Hf8Pd (I4/mmm)

Hf8Pd was built from Nb8Pd (I4/mmm; itself a constructed crystal) by replacing Nb by Hf.

Structure relaxed by r2SCAN in our DFT code. Relaxed separately: PBEsol (our DFT code), the machine-learned potential MACE-MPA-0 and SG4 (VASP).

Computing times, on virtual CPUs of a shared AMD EPYC server
Method | k-points | One run
r2SCAN (our DFT code) | 10×10×10 | 2.5 min on 2 CPUs
PBEsol (our DFT code) | 10×10×10 | 2.9 min on 1 CPU
SG4 (VASP) | 10×10×10 | not given
r2SCAN+SOC (our DFT code) | 10×10×10 | 1.9 min on 8 CPUs
MACE-MPA-0 | n/a | under 1 s on 1 CPU
One run is the wall time to compute the 9-atom cell from scratch, at fixed geometry with those k-points, plus any analysis of its bands, orbitals and charges, which differs between methods.

The cell's proportions changed by 37% as it relaxed. SG4 is a GGA for solids, built on the semiclassical atom's expansion to fourth order. The density of states is a broadened average over interpolated bands, and can be 20% or more from the value at the Fermi level itself.

The crystal is tetragonal (I4/mmm). Its primitive cell in extended XYZ format, in Å:
9
Lattice="0 0 -4.4125 4.6589 -4.6589 -2.2063 -4.6589 -4.6589 2.2063" pbc="T T T"
Hf -1.565 -1.565 -2.206
Hf -3.094 -3.094 0
Hf 1.565 -1.565 -2.206
Hf 3.094 -3.094 -4.413
Hf -1.555 -4.659 -2.206
Hf 1.555 -4.659 -2.206
Hf 0 -6.214 0
Hf 0 -3.104 0
Pd 0 0 0

At 0 K, r2SCAN finds no imaginary vibration at the zone centre, though PBEsol finds almost no stiffness against one strain.

Property | Method and value
Formation energy (eV/atom) | r2SCAN gives −0.029, PBEsol gives −0.059, MACE-MPA-0 gives −0.060, SG4 gives −0.054
Volume per atom (Å³) | r2SCAN gives 21.28, PBEsol gives 20.58, MACE-MPA-0 gives 21.37, SG4 gives 20.67
Bulk modulus (GPa) | MACE-MPA-0 gives 115
Density of states at E_F (states/eV per atom) | r2SCAN gives 1.14, PBEsol gives 1.16, SG4 gives 1.17
Highest phonon at Γ (cm⁻¹) | r2SCAN gives 147, PBEsol gives 147, MACE-MPA-0 gives 116

It has no band gap in r2SCAN, and the states at the Fermi level are mainly Hf d.